Relaxed crystal structures

V4O5 (P41), relaxed in r2SCAN+U:
{"group": "P4_1", "cell": {"a": 6.628, "c": 8.593}, "sites": [["V", "4a", 0.6025, 0.6951, -0.0035], ["V", "4a", 1.0009, 0.512, -0.0035], ["V", "4a", 0.3886, 0.2835, 0.0064], ["V", "4a", 0.8184, 0.0883, 0], ["O", "4a", 0.0882, 0.2114, 0.9779], ["O", "4a", 0.8932, 0.7925, 0.0214], ["O", "4a", 0.5226, -0.0042, -0.0034], ["O", "4a", 0.3016, 0.585, 0.0016], ["O", "4a", 0.7043, 0.3925, 0.001]]}

V3O4 (Fmmm), relaxed in r2SCAN+U:
{"group": "Fmmm", "cell": {"a": 5.721, "b": 5.804, "c": 8.514}, "sites": [["V", "4a", 0, 0, 0], ["V", "8f", 0.25, 0.25, 0.25], ["O", "8e", 0.25, 0.25, 0], ["O", "8i", 0, 0, 0.2389]]}

V3O4 (C2/c), relaxed in r2SCAN+U:
{"group": "C2/c", "cell": {"a": 8.426, "b": 8.143, "c": 6.025, "beta": 134.36}, "sites": [["V", "4a", 0, 0, 0], ["V", "4b", 0, 0.5, 0], ["V", "4c", 0.25, 0.25, 0], ["O", "8f", 0.0149, 0.2426, 0.543], ["O", "8f", 0.2425, 0.0058, 0.9968]]}
